Relaxed surfaces of NbO (Pm-3m)

Miller indices refer to the conventional cell with roughly a = 4.2 Å. A slab's termination, or an adsorbate's site, needn't be the most stable one. Unless it was free, the lattice is the bulk crystal's, which may come from another functional.

A (100) slab with N added as an adsorbate (NNb36O36), relaxed in r2SCAN with the first 36 atoms held:
73
Lattice="8.4349 0 0 0 8.4349 0 0 0 25.3236" pbc="T T F"
O 2.109 0 6.162
O 6.326 0 6.162
O 0 2.109 6.162
O 4.217 2.109 6.162
O 2.109 4.217 6.162
O 6.326 4.217 6.162
O 0 6.326 6.162
O 4.217 6.326 6.162
Nb 2.109 2.109 6.268
Nb 6.326 2.109 6.268
Nb 2.109 6.326 6.268
Nb 6.326 6.326 6.268
Nb 2.109 0 8.181
Nb 6.326 0 8.181
Nb 0 2.109 8.181
Nb 4.217 2.109 8.181
Nb 2.109 4.217 8.181
Nb 6.326 4.217 8.181
Nb 0 6.326 8.181
Nb 4.217 6.326 8.181
O 0 0 8.308
O 4.217 0 8.308
O 0 4.217 8.308
O 4.217 4.217 8.308
O 2.109 0 10.357
O 6.326 0 10.357
O 0 2.109 10.357
Nb 2.109 2.109 10.357
O 4.217 2.109 10.357
Nb 6.326 2.109 10.357
O 2.109 4.217 10.357
O 6.326 4.217 10.357
O 0 6.326 10.357
Nb 2.109 6.326 10.357
O 4.217 6.326 10.357
Nb 6.326 6.326 10.357
Nb 6.326 4.223 12.424
Nb 4.223 6.326 12.424
Nb 8.43 6.326 12.424
Nb 6.326 8.43 12.424
Nb 4.225 2.109 12.453
Nb 8.427 2.109 12.453
Nb 2.109 4.225 12.453
O 4.222 4.222 12.483
O 8.43 4.222 12.483
Nb 2.109 8.427 12.453
O 4.222 8.43 12.483
O 8.43 8.43 12.483
O 6.326 0.008 14.551
Nb 2.109 2.109 14.633
O 4.232 2.109 14.578
Nb 6.326 2.109 14.631
O 8.42 2.109 14.578
O 2.109 4.232 14.578
O 6.326 4.21 14.551
O 0.008 6.326 14.551
Nb 2.109 6.326 14.631
O 4.21 6.326 14.551
O 2.109 8.42 14.578
Nb 6.326 6.326 14.666
Nb 6.326 0.005 16.579
Nb 6.326 4.213 16.579
Nb 0.005 6.326 16.579
Nb 4.213 6.326 16.579
Nb 2.109 0.178 16.682
Nb 0.178 2.109 16.682
Nb 4.039 2.109 16.682
Nb 2.109 4.039 16.682
O 4.268 4.268 16.993
O 8.384 4.268 16.993
O 4.268 8.384 16.993
O 8.384 8.384 16.993
N 2.109 2.109 17.666

A (100) slab with O added as an adsorbate (Nb12O13), relaxed in RPBE with the first 12 atoms held:
25
Lattice="4.2578 4.2578 0 -4.2578 4.2578 0 0 0 21.1666" pbc="T T F"
O 0 2.129 6.223
O -2.129 4.258 6.223
O 2.129 4.258 6.223
O 0 6.387 6.223
Nb -2.129 2.129 6.327
Nb 2.129 2.129 6.327
O 0 0 8.269
Nb 0 2.129 8.269
Nb -2.129 4.258 8.269
O 0 4.258 8.269
Nb 2.129 4.258 8.269
Nb 0 6.387 8.269
O 2.13 4.248 10.425
O -0.01 6.388 10.425
O -0.019 2.138 10.52
O -2.119 4.238 10.52
Nb -2.115 2.143 10.589
Nb 2.106 2.106 10.583
Nb 2.13 4.296 12.445
Nb 0.038 6.387 12.445
Nb 0.134 2.13 12.651
O 4.161 4.161 12.718
Nb -2.128 4.391 12.651
O 0.029 4.286 12.964
O 1.414 1.414 14.023

A (100) slab with O added as an adsorbate (Nb12O13), relaxed in RPBE with the first 12 atoms held:
25
Lattice="4.2578 4.2578 0 -4.2578 4.2578 0 0 0 21.1666" pbc="T T F"
O 0 2.129 6.223
O -2.129 4.258 6.223
O 2.129 4.258 6.223
O 0 6.387 6.223
Nb -2.129 2.129 6.327
Nb 2.129 2.129 6.327
O 0 0 8.269
Nb 0 2.129 8.269
Nb -2.129 4.258 8.269
O 0 4.258 8.269
Nb 2.129 4.258 8.269
Nb 0 6.387 8.269
O 0.021 2.129 10.463
O 2.129 4.237 10.463
O -2.128 4.279 10.463
O -0.02 6.387 10.463
Nb -2.128 2.129 10.579
Nb 2.129 2.129 10.557
Nb -0.106 2.129 12.54
Nb -2.129 4.153 12.54
Nb 2.129 4.362 12.54
Nb 0.104 6.387 12.54
O -4.257 4.257 13.059
O 0.001 4.258 13.059
O -2.127 2.129 13.658

A (100) slab with Cl added as an adsorbate (ClNb12O12), relaxed in RPBE with the first 12 atoms held:
25
Lattice="4.2578 4.2578 0 -4.2578 4.2578 0 0 0 21.1666" pbc="T T F"
O 0 2.129 6.223
O -2.129 4.258 6.223
O 2.129 4.258 6.223
O 0 6.387 6.223
Nb -2.129 2.129 6.327
Nb 2.129 2.129 6.327
O 0 0 8.269
Nb 0 2.129 8.269
Nb -2.129 4.258 8.269
O 0 4.258 8.269
Nb 2.129 4.258 8.269
Nb 0 6.387 8.269
O -0.013 2.131 10.473
O -2.127 4.245 10.473
O 2.13 4.27 10.473
O 0.012 6.388 10.473
Nb -2.129 2.129 10.6
Nb 2.129 2.129 10.608
Nb -0.002 2.129 12.527
Nb -2.128 4.256 12.527
Nb 2.129 4.26 12.526
Nb 0.003 6.387 12.526
O 0.001 4.259 12.95
O 4.257 4.257 12.95
Cl 2.117 2.117 14.539

A (100) slab with Cl added as an adsorbate (ClNb12O12), relaxed in RPBE with the first 12 atoms held:
25
Lattice="4.2578 4.2578 0 -4.2578 4.2578 0 0 0 21.1666" pbc="T T F"
O 0 2.129 6.223
O -2.129 4.258 6.223
O 2.129 4.258 6.223
O 0 6.387 6.223
Nb -2.129 2.129 6.327
Nb 2.129 2.129 6.327
O 0 0 8.269
Nb 0 2.129 8.269
Nb -2.129 4.258 8.269
O 0 4.258 8.269
Nb 2.129 4.258 8.269
Nb 0 6.387 8.269
O 0 6.387 10.438
O 0.002 2.129 10.502
O -2.13 4.258 10.465
O 2.127 4.258 10.465
Nb -2.075 2.129 10.611
Nb 2.075 2.129 10.609
Nb -0.002 6.387 12.45
Nb -2.129 4.256 12.504
Nb 2.128 4.26 12.504
Nb -0.003 2.129 12.772
O 0.003 4.332 12.891
O 0.003 8.442 12.891
Cl 0.014 2.129 15.169
